Relaxed structures from a DFT study of these cases:
- the reaction Zn(hfac)* + F* + Hhfac(g) → Zn(hfac)2* + HF(g) at the added Zn atom (originally bonded to 5 F) on ZnF2(110) with one added ZnF2 unit
- the reaction Zn(hfac)2* → Zn(hfac)2(g) at the added Zn atom (originally bonded to 5 F) on ZnF2(110) with one added ZnF2 unit
- the reaction Zn* + 2 F* → ZnF2(g) at the added Zn atom (originally bonded to 5 F) on ZnF2(110) with one added ZnF2 unit
- the reaction Zn* + 2 F* + 2 Hhfac(g) → Zn(hfac)2(g) + 2 HF(g) at the added Zn atom (originally bonded to 5 F) on ZnF2(110) with one added ZnF2 unit
- the etch reaction ZnF2(s) + 2 Hhfac(g) → Zn(hfac)2(g) + 2 HF(g) of bulk ZnF2 (P42/mnm)
- the added Zn atom (originally bonded to 5 F) carrying 1 hfac (the surface has 1 F fewer) on ZnF2(110) with one added ZnF2 unit
- the added Zn atom (originally bonded to 5 F) carrying 2 hfac (the surface has 2 F fewer) on ZnF2(110) with one added ZnF2 unit

They can include metastable forms and reference structures, such as a clean host or a free molecule. Learned potentials proposed many of the starting structures, and made any amorphous part.

A slab (C10F108H2O4Zn49), relaxed in r2SCAN+rVV10 with the first 40 atoms held:
173
Lattice="13.2354 0 0 6.6177 12.4841 0 0 0 30" pbc="T T F"
F 0.038 0 6
F 6.654 0 6
F 6.655 3.121 6
F 13.273 3.121 6
F 6.655 6.242 6
F 13.272 6.242 6
F 6.656 9.364 6
F 13.272 9.363 6
F 4.474 1.561 6.997
F 11.092 1.561 6.997
F 4.474 4.682 6.997
F 11.091 4.682 6.997
F 4.474 7.803 6.997
F 11.091 7.803 6.997
F 11.091 10.924 6.997
F 17.709 10.924 6.997
Zn 6.56 1.561 7.133
Zn 13.178 1.561 7.133
Zn 6.56 4.682 7.133
Zn 13.178 4.682 7.133
Zn 6.56 7.803 7.133
Zn 13.178 7.803 7.133
Zn 6.56 10.924 7.133
Zn 13.178 10.924 7.133
F 2.024 1.561 7.246
F 8.642 1.561 7.245
F 8.642 4.682 7.246
F 15.259 4.682 7.246
F 8.642 7.803 7.246
F 15.259 7.803 7.245
F 8.642 10.924 7.246
F 15.259 10.924 7.246
Zn 3.267 0 7.312
Zn 9.885 0 7.311
Zn 3.267 3.121 7.311
Zn 9.884 3.121 7.311
Zn 9.884 6.242 7.312
Zn 16.502 6.242 7.311
Zn 9.884 9.363 7.312
Zn 16.502 9.363 7.311
F 13.08 6.253 8.544
F 13.073 9.35 8.54
F 6.47 3.124 8.561
F 13.084 3.129 8.556
F 6.471 6.243 8.561
F 6.466 9.362 8.557
F 13.086 12.481 8.556
F 19.707 12.482 8.556
F 10.004 0.017 9.261
F 3.389 3.119 9.262
F 9.996 3.144 9.276
F 3.368 6.246 9.266
F 10.013 6.249 9.285
F 10.019 9.348 9.284
F 16.607 9.354 9.264
F 10.002 12.458 9.269
F 1.318 1.561 10.439
F 14.551 4.683 10.441
F 14.549 10.923 10.42
Zn 3.3 1.556 10.546
F 7.925 1.568 10.474
Zn 3.301 4.68 10.549
F 7.924 4.684 10.506
Zn 13.223 6.227 10.514
F 7.926 7.806 10.486
F 14.544 7.799 10.488
Zn 13.221 9.38 10.504
F 7.937 10.913 10.474
Zn 16.538 10.923 10.536
Zn 6.61 0.008 10.56
F 5.284 1.558 10.641
Zn 9.918 1.571 10.58
F 11.91 1.555 10.647
Zn 6.601 3.124 10.565
Zn 13.221 3.11 10.555
F 5.279 4.688 10.639
Zn 9.919 4.69 10.627
Zn 6.609 6.246 10.564
F 5.277 7.803 10.639
Zn 9.922 7.81 10.615
Zn 16.537 7.8 10.561
Zn 6.607 9.362 10.557
Zn 9.92 10.907 10.61
F 18.52 10.921 10.637
Zn 19.848 12.48 10.554
F 11.92 4.688 10.665
F 11.94 7.8 10.725
F 11.913 10.925 10.652
F 16.44 12.444 11.832
F 3.237 0.031 11.853
F 3.225 3.137 11.858
F 9.874 3.099 11.877
F 16.471 6.238 11.87
F 9.849 6.268 11.889
F 9.891 9.364 11.917
F 16.459 9.356 11.864
F 0.11 0 12.546
F 13.403 3.109 12.55
F 13.424 9.431 12.514
F 6.608 3.109 12.57
F 13.451 6.2 12.55
F 6.612 6.254 12.57
F 6.654 9.365 12.555
F 13.343 12.474 12.565
F 11.257 4.724 13.659
Zn 13.376 7.82 13.67
Zn 3.355 0.039 13.813
F 11.224 1.483 13.795
Zn 3.291 3.142 13.808
F 8.675 4.636 13.838
Zn 3.37 6.233 13.814
Zn 16.612 9.363 13.81
F 11.237 10.954 13.796
Zn 16.539 12.466 13.79
F 8.701 1.499 13.934
F 4.583 1.612 13.947
Zn 10.018 3.1 13.873
Zn 9.879 6.187 13.896
F 11.25 7.786 13.893
Zn 9.932 9.408 13.944
F 17.797 10.933 13.931
Zn 6.658 1.548 13.997
Zn 13.257 1.563 13.987
F 4.56 4.661 14.018
Zn 6.656 4.659 13.971
Zn 13.231 4.671 13.953
F 4.576 7.79 13.998
Zn 6.674 7.806 13.987
F 8.721 7.835 13.968
Zn 6.656 10.943 13.963
Zn 13.262 10.926 13.982
F 8.717 10.978 13.952
F 2.102 1.601 14.083
F 15.311 4.74 14.131
F 15.358 7.795 14.078
F 15.328 10.867 14.139
F 13.227 0.007 15.129
F 13.182 3.156 15.121
F 6.689 6.225 15.135
F 13.04 6.391 15.135
F 13.134 9.216 15.071
F 6.584 9.381 15.109
F 6.727 3.107 15.163
F 13.17 12.45 15.154
O 10.103 3.263 15.838
O 10.17 6.253 15.972
Zn 11.697 7.619 16.004
O 10.54 9.332 16.027
F 10.111 12.328 16.061
F 8.854 1.116 16.732
C 9.262 3.464 16.721
F 8.521 10.962 16.676
C 9.282 5.944 16.868
F 8.209 8.056 16.884
C 10.733 10.192 16.951
C 9.736 11.364 16.982
C 8.799 4.708 17.207
C 8.764 2.212 17.487
O 12.664 8.01 17.628
C 8.755 7.135 17.675
F 7.506 2.33 17.916
C 11.697 10.179 17.942
H 8.037 4.677 17.97
C 12.592 9.128 18.187
F 9.71 11.985 18.155
F 9.804 7.718 18.316
F 9.552 2.036 18.565
F 7.864 6.8 18.605
H 11.736 11.026 18.607
F 14.859 9.411 18.73
C 13.647 9.315 19.295
F 13.443 10.419 20.024
F 13.649 8.266 20.118

A slab (C10F108H2O4Zn49), relaxed in r2SCAN+rVV10 with the first 40 atoms held:
173
Lattice="13.2354 0 0 6.6177 12.4841 0 0 0 30" pbc="T T F"
F 0.038 0 6
F 6.654 0 6
F 6.655 3.121 6
F 13.273 3.121 6
F 6.655 6.242 6
F 13.272 6.242 6
F 6.656 9.364 6
F 13.272 9.363 6
F 4.474 1.561 6.997
F 11.092 1.561 6.997
F 4.474 4.682 6.997
F 11.091 4.682 6.997
F 4.474 7.803 6.997
F 11.091 7.803 6.997
F 11.091 10.924 6.997
F 17.709 10.924 6.997
Zn 6.56 1.561 7.133
Zn 13.178 1.561 7.133
Zn 6.56 4.682 7.133
Zn 13.178 4.682 7.133
Zn 6.56 7.803 7.133
Zn 13.178 7.803 7.133
Zn 6.56 10.924 7.133
Zn 13.178 10.924 7.133
F 2.024 1.561 7.246
F 8.642 1.561 7.245
F 8.642 4.682 7.246
F 15.259 4.682 7.246
F 8.642 7.803 7.246
F 15.259 7.803 7.245
F 8.642 10.924 7.246
F 15.259 10.924 7.246
Zn 3.267 0 7.312
Zn 9.885 0 7.311
Zn 3.267 3.121 7.311
Zn 9.884 3.121 7.311
Zn 9.884 6.242 7.312
Zn 16.502 6.242 7.311
Zn 9.884 9.363 7.312
Zn 16.502 9.363 7.311
F 13.08 6.253 8.544
F 13.073 9.35 8.54
F 6.47 3.124 8.56
F 13.084 3.129 8.556
F 6.471 6.243 8.561
F 6.467 9.362 8.557
F 13.086 12.481 8.556
F 19.707 12.482 8.556
F 10.006 0.018 9.261
F 3.391 3.119 9.262
F 9.998 3.144 9.276
F 3.37 6.246 9.266
F 10.015 6.25 9.285
F 10.02 9.348 9.284
F 16.609 9.355 9.264
F 10.003 12.458 9.268
F 1.318 1.561 10.438
F 14.553 4.684 10.44
F 14.55 10.923 10.418
Zn 3.302 1.556 10.545
F 7.927 1.568 10.472
Zn 3.302 4.68 10.549
F 7.926 4.685 10.504
Zn 13.224 6.227 10.514
F 7.928 7.806 10.486
F 14.546 7.799 10.486
Zn 13.222 9.38 10.503
F 7.938 10.913 10.474
Zn 16.539 10.923 10.536
Zn 6.612 0.008 10.559
F 5.285 1.558 10.641
Zn 9.919 1.572 10.58
F 11.911 1.555 10.649
Zn 6.603 3.125 10.564
Zn 13.223 3.111 10.555
F 5.28 4.688 10.64
Zn 9.92 4.69 10.626
Zn 6.61 6.246 10.563
F 5.278 7.803 10.639
Zn 9.923 7.81 10.616
Zn 16.539 7.8 10.56
Zn 6.608 9.362 10.557
Zn 9.922 10.907 10.611
F 18.521 10.921 10.639
Zn 19.849 12.48 10.555
F 11.922 4.688 10.666
F 11.941 7.8 10.726
F 11.915 10.925 10.653
F 16.44 12.444 11.832
F 3.238 0.031 11.852
F 3.225 3.138 11.857
F 9.874 3.1 11.877
F 16.472 6.238 11.869
F 9.85 6.268 11.888
F 9.892 9.364 11.918
F 16.459 9.356 11.862
F 0.112 0 12.547
F 13.406 3.111 12.55
F 13.428 9.432 12.513
F 6.612 3.11 12.569
F 13.453 6.2 12.551
F 6.615 6.254 12.57
F 6.657 9.364 12.556
F 13.347 12.475 12.563
F 11.259 4.722 13.661
Zn 13.378 7.822 13.67
Zn 3.357 0.039 13.812
F 11.226 1.484 13.794
Zn 3.292 3.142 13.806
F 8.677 4.637 13.84
Zn 3.373 6.234 13.813
Zn 16.615 9.364 13.808
F 11.24 10.955 13.793
Zn 16.543 12.467 13.79
F 8.703 1.499 13.936
F 4.585 1.613 13.944
Zn 10.019 3.1 13.873
Zn 9.883 6.186 13.895
F 11.254 7.784 13.891
Zn 9.936 9.408 13.946
F 17.801 10.933 13.93
Zn 6.66 1.549 13.995
Zn 13.26 1.564 13.987
F 4.562 4.662 14.015
Zn 6.657 4.66 13.97
Zn 13.233 4.673 13.954
F 4.578 7.792 13.997
Zn 6.678 7.806 13.987
F 8.725 7.833 13.972
Zn 6.66 10.943 13.965
Zn 13.265 10.928 13.98
F 8.719 10.979 13.951
F 2.104 1.602 14.082
F 15.313 4.742 14.132
F 15.361 7.795 14.08
F 15.332 10.868 14.14
F 13.229 0.008 15.129
F 13.185 3.157 15.12
F 6.688 6.225 15.135
F 13.042 6.393 15.136
F 13.14 9.22 15.067
F 6.59 9.381 15.111
F 6.728 3.109 15.162
F 13.171 12.453 15.152
O 10.101 3.256 15.839
O 10.178 6.246 15.974
Zn 11.694 7.618 16.005
O 10.541 9.327 16.02
F 10.111 12.334 16.055
F 8.862 1.109 16.741
C 9.26 3.459 16.723
F 8.529 10.961 16.675
C 9.292 5.939 16.874
F 8.215 8.048 16.903
C 10.745 10.196 16.936
C 9.746 11.366 16.975
C 8.803 4.705 17.211
C 8.757 2.209 17.488
O 12.695 8.022 17.613
C 8.777 7.131 17.687
F 7.493 2.326 17.9
C 11.721 10.191 17.91
H 8.044 4.676 17.977
F 9.725 11.983 18.15
C 12.628 9.145 18.154
F 9.837 7.717 18.308
F 9.531 2.043 18.579
F 7.903 6.797 18.633
H 11.772 11.045 18.57
F 14.398 10.484 18.962
C 13.656 9.409 19.274
F 14.464 8.374 19.452
F 13.029 9.667 20.433

A slab (C10F108H2O4Zn49), relaxed in r2SCAN+rVV10 with the first 40 atoms held:
173
Lattice="13.2354 0 0 6.6177 12.4841 0 0 0 30" pbc="T T F"
F 0.038 0 6
F 6.654 0 6
F 6.655 3.121 6
F 13.273 3.121 6
F 6.655 6.242 6
F 13.272 6.242 6
F 6.656 9.364 6
F 13.272 9.363 6
F 4.474 1.561 6.997
F 11.092 1.561 6.997
F 4.474 4.682 6.997
F 11.091 4.682 6.997
F 4.474 7.803 6.997
F 11.091 7.803 6.997
F 11.091 10.924 6.997
F 17.709 10.924 6.997
Zn 6.56 1.561 7.133
Zn 13.178 1.561 7.133
Zn 6.56 4.682 7.133
Zn 13.178 4.682 7.133
Zn 6.56 7.803 7.133
Zn 13.178 7.803 7.133
Zn 6.56 10.924 7.133
Zn 13.178 10.924 7.133
F 2.024 1.561 7.246
F 8.642 1.561 7.245
F 8.642 4.682 7.246
F 15.259 4.682 7.246
F 8.642 7.803 7.246
F 15.259 7.803 7.245
F 8.642 10.924 7.246
F 15.259 10.924 7.246
Zn 3.267 0 7.312
Zn 9.885 0 7.311
Zn 3.267 3.121 7.311
Zn 9.884 3.121 7.311
Zn 9.884 6.242 7.312
Zn 16.502 6.242 7.311
Zn 9.884 9.363 7.312
Zn 16.502 9.363 7.311
F 13.069 3.125 8.542
F 13.07 6.242 8.538
F 13.07 9.36 8.542
F 6.462 0.001 8.553
F 13.08 0 8.553
F 6.462 3.122 8.563
F 6.467 6.243 8.564
F 6.461 9.363 8.563
F 10.015 0.003 9.269
F 3.391 3.125 9.272
F 10.024 3.122 9.273
F 3.393 6.242 9.27
F 10.021 6.242 9.27
F 10.024 9.362 9.273
F 16.627 9.36 9.272
F 10.016 12.482 9.27
F 1.321 1.55 10.423
F 7.939 1.573 10.449
F 14.552 4.685 10.437
F 14.552 7.799 10.437
F 7.939 10.912 10.449
F 14.556 10.935 10.423
Zn 6.618 0.013 10.548
Zn 13.231 3.108 10.511
F 7.937 4.677 10.455
Zn 13.23 6.242 10.507
F 7.937 7.808 10.455
Zn 13.23 9.376 10.51
Zn 6.618 12.472 10.548
Zn 3.306 1.566 10.574
Zn 9.924 1.566 10.581
Zn 6.611 3.126 10.572
Zn 3.308 4.677 10.579
Zn 9.923 4.674 10.577
Zn 6.619 6.243 10.568
Zn 9.923 7.811 10.578
Zn 16.543 7.808 10.578
Zn 6.611 9.359 10.572
Zn 9.924 10.919 10.581
Zn 16.541 10.919 10.573
F 11.914 1.546 10.665
F 5.293 1.565 10.671
F 5.294 4.685 10.679
F 11.918 4.684 10.673
F 5.294 7.8 10.68
F 11.918 7.8 10.671
F 11.914 10.938 10.664
F 18.529 10.92 10.671
F 9.82 6.243 11.849
F 3.205 0.005 11.858
F 3.228 3.119 11.889
F 9.854 3.121 11.892
F 16.448 6.242 11.859
F 9.856 9.364 11.893
F 16.463 9.365 11.888
F 16.44 12.48 11.857
F 13.4 3.087 12.486
F 13.377 6.242 12.525
F 13.398 9.397 12.485
F 6.769 0.031 12.552
F 6.748 3.123 12.578
F 6.765 6.242 12.57
F 6.747 9.362 12.579
F 6.77 12.455 12.551
Zn 3.335 0.004 13.814
F 11.223 1.537 13.842
F 11.236 4.728 13.829
Zn 13.288 4.662 13.81
Zn 3.351 6.242 13.819
Zn 9.931 6.242 13.806
F 11.236 7.757 13.83
Zn 13.288 7.822 13.81
F 11.223 10.948 13.847
Zn 16.571 12.481 13.814
F 4.594 1.538 13.909
Zn 13.287 1.521 13.912
Zn 3.36 3.121 13.874
Zn 10.002 3.121 13.879
F 4.585 4.694 13.909
F 4.585 7.791 13.911
Zn 10.002 9.363 13.88
Zn 16.596 9.363 13.873
F 17.829 10.946 13.91
Zn 13.288 10.962 13.912
Zn 6.676 1.568 14.017
Zn 6.673 4.68 14.005
F 15.333 4.698 14.046
Zn 6.673 7.804 14.005
F 15.333 7.786 14.045
Zn 6.676 10.916 14.017
F 2.116 1.562 14.095
F 8.762 1.553 14.135
F 8.765 4.674 14.118
F 8.764 7.81 14.118
F 8.762 10.931 14.132
F 15.351 10.922 14.09
F 13.136 3.141 14.986
F 13.141 9.342 14.985
F 13.232 0.018 15.134
F 6.585 3.123 15.148
F 6.601 6.242 15.134
F 13.268 6.242 15.093
F 6.586 9.36 15.149
F 13.232 12.465 15.134
F 3.439 3.224 16.19
F 10.306 3.257 16.201
F 10.299 9.228 16.202
F 16.67 9.273 16.19
F 11.268 1.469 16.979
F 11.237 11.013 17.017
Zn 13.465 6.246 17.111
F 2.577 1.5 17.198
F 15.784 11.006 17.161
C 11.026 2.748 17.259
C 2.766 2.813 17.324
O 14.887 4.864 17.342
O 14.882 7.638 17.331
C 11.008 9.727 17.274
C 15.985 9.697 17.31
O 12.079 4.831 17.407
O 12.075 7.653 17.412
C 12.295 3.598 17.469
C 14.703 3.626 17.467
C 12.284 8.887 17.476
C 14.692 8.875 17.458
H 13.523 1.856 17.653
C 13.511 2.935 17.651
C 13.496 9.558 17.651
H 13.502 10.636 17.655
F 10.224 2.809 18.318
F 3.591 3.03 18.341
F 16.803 9.505 18.338
F 10.199 9.639 18.326

A slab (C10F108H2O4Zn49), relaxed in r2SCAN+rVV10 with the first 40 atoms held:
173
Lattice="13.2354 0 0 6.6177 12.4841 0 0 0 30" pbc="T T F"
F 0.038 0 6
F 6.654 0 6
F 6.655 3.121 6
F 13.273 3.121 6
F 6.655 6.242 6
F 13.272 6.242 6
F 6.656 9.364 6
F 13.272 9.363 6
F 4.474 1.561 6.997
F 11.092 1.561 6.997
F 4.474 4.682 6.997
F 11.091 4.682 6.997
F 4.474 7.803 6.997
F 11.091 7.803 6.997
F 11.091 10.924 6.997
F 17.709 10.924 6.997
Zn 6.56 1.561 7.133
Zn 13.178 1.561 7.133
Zn 6.56 4.682 7.133
Zn 13.178 4.682 7.133
Zn 6.56 7.803 7.133
Zn 13.178 7.803 7.133
Zn 6.56 10.924 7.133
Zn 13.178 10.924 7.133
F 2.024 1.561 7.246
F 8.642 1.561 7.245
F 8.642 4.682 7.246
F 15.259 4.682 7.246
F 8.642 7.803 7.246
F 15.259 7.803 7.245
F 8.642 10.924 7.246
F 15.259 10.924 7.246
Zn 3.267 0 7.312
Zn 9.885 0 7.311
Zn 3.267 3.121 7.311
Zn 9.884 3.121 7.311
Zn 9.884 6.242 7.312
Zn 16.502 6.242 7.311
Zn 9.884 9.363 7.312
Zn 16.502 9.363 7.311
F 13.08 6.251 8.539
F 13.076 9.353 8.536
F 13.078 12.481 8.549
F 13.087 -0.001 8.561
F 6.462 3.123 8.555
F 13.079 3.125 8.558
F 6.469 6.246 8.56
F 6.466 9.362 8.561
F 3.394 3.127 9.265
F 10.014 3.134 9.262
F 3.368 6.25 9.274
F 10.022 6.271 9.282
F 10.023 9.34 9.285
F 16.606 9.351 9.272
F 10.005 12.463 9.267
F 16.634 12.482 9.264
F 1.314 1.559 10.446
F 7.934 1.564 10.433
F 14.555 4.665 10.429
F 14.559 10.94 10.41
Zn 6.611 0.016 10.546
Zn 3.3 1.561 10.543
Zn 9.921 1.554 10.547
F 7.925 4.681 10.46
Zn 13.23 6.215 10.5
F 7.936 7.812 10.503
F 14.545 7.8 10.499
Zn 13.229 9.388 10.49
F 7.93 10.917 10.473
F 5.286 1.563 10.646
Zn 6.606 3.125 10.556
Zn 13.224 3.105 10.566
Zn 3.304 4.687 10.572
Zn 9.917 4.691 10.574
Zn 6.615 6.247 10.559
F 5.285 7.805 10.65
Zn 16.542 7.8 10.587
Zn 6.608 9.364 10.564
Zn 9.92 10.907 10.595
Zn 16.541 10.92 10.561
Zn 6.615 12.479 10.57
F 11.909 1.55 10.664
F 5.284 4.686 10.652
F 11.917 4.674 10.662
Zn 9.933 7.814 10.661
F 11.951 7.799 10.715
F 11.921 10.937 10.654
F 18.52 10.927 10.653
F 3.219 0.027 11.844
F 9.853 3.088 11.831
F 3.211 3.125 11.862
F 9.836 6.211 11.879
F 16.462 6.24 11.892
F 9.894 9.398 11.912
F 16.465 9.373 11.879
F 16.449 12.472 11.869
F 13.456 6.131 12.514
F 13.454 9.479 12.488
F 0.103 0.01 12.575
F 6.769 0.037 12.551
F 6.69 3.098 12.554
F 13.378 3.09 12.577
F 6.653 6.242 12.559
F 6.641 9.388 12.569
F 11.284 7.762 13.576
Zn 13.312 7.81 13.556
Zn 3.307 0.01 13.801
Zn 3.322 3.132 13.813
Zn 9.96 3.103 13.793
F 11.241 4.629 13.792
Zn 16.601 9.366 13.841
Zn 16.556 12.475 13.823
F 11.199 1.549 13.943
F 4.566 1.56 13.919
F 8.705 4.605 13.901
F 4.567 4.672 13.933
Zn 3.355 6.249 13.864
Zn 9.955 6.227 13.882
F 4.589 7.816 13.942
F 8.741 7.844 13.916
F 11.24 10.994 13.854
Zn 13.273 10.982 13.936
Zn 6.645 1.578 14.007
Zn 13.27 1.571 14.027
Zn 6.662 4.681 13.963
Zn 13.251 4.672 13.98
Zn 6.698 7.822 13.963
F 15.31 7.819 14.026
Zn 10.066 9.352 13.964
Zn 6.687 10.93 13.997
F 8.753 10.922 13.987
F 17.807 10.939 13.984
F 8.735 1.542 14.111
F 2.114 1.587 14.132
F 15.317 4.707 14.134
F 15.331 10.886 14.14
F 12.997 9.256 14.97
F 0.009 0.002 15.149
F 6.552 3.139 15.131
F 6.726 6.252 15.119
F 13.038 6.443 15.054
F 13.231 12.479 15.138
F 13.212 3.165 15.168
F 6.676 9.366 15.151
O 10.008 6.127 15.875
O 10.532 8.891 16.009
F 3.47 6.292 16.179
Zn 12.298 7.933 16.332
F 16.752 8.428 16.615
F 9.238 11.164 16.625
C 9.191 6.406 16.768
C 9.539 8.821 16.849
F 8.707 4.081 16.854
O 14.202 8.216 16.997
C 16.361 7.257 17.113
C 8.864 7.7 17.241
C 14.837 7.201 17.357
C 8.547 5.22 17.523
C 9.203 10.16 17.513
F 7.245 5.415 17.744
F 11.61 3.925 17.825
O 12.03 6.638 17.783
C 14.333 6.019 17.902
H 8.077 7.796 17.974
C 12.963 5.836 18.074
F 8.013 10.163 18.105
H 15.01 5.222 18.172
F 3.839 6.99 18.197
F 10.14 10.418 18.446
C 12.464 4.512 18.673
F 9.148 5.099 18.72
F 13.458 3.651 18.923
F 11.818 4.743 19.824
